Relaxed crystal structures

MgB7 (Imma), relaxed in HSE06:
{"group": "Imma", "cell": {"a": 5.943, "b": 10.409, "c": 8.075}, "sites": [["Mg", "4c", 0.25, 0.25, 0.25], ["Mg", "4e", 0, 0.25, 0.6352], ["B", "8h", 0, 0.0826, 0.1762], ["B", "8h", 0, 0.142, 0.3846], ["B", "8h", 0, 0.166, 0.9755], ["B", "16j", 0.1554, 0.0634, 0.8368], ["B", "16j", 0.2467, 0.0779, 0.0448]]}
